Relaxed crystal structures

AgGaSnSe4 (I-4), relaxed in r2SCAN+rVV10:
{"group": "I-4", "cell": {"a": 5.878, "c": 10.817}, "sites": [["Ag", "2a", 0, 0, 0], ["Ga", "2c", 0, 0.5, 0.25], ["Sn", "2b", 0, 0, 0.5], ["Se", "8g", 0.2379, 0.2498, 0.6432]]}

Ag2MgSnSe4 (I-42m), relaxed in r2SCAN+rVV10:
{"group": "I-42m", "cell": {"a": 5.906, "c": 12.373}, "sites": [["Mg", "2a", 0, 0, 0], ["Sn", "2b", 0, 0, 0.5], ["Ag", "4d", 0, 0.5, 0.25], ["Se", "8i", 0.2525, 0.2525, 0.1212]]}
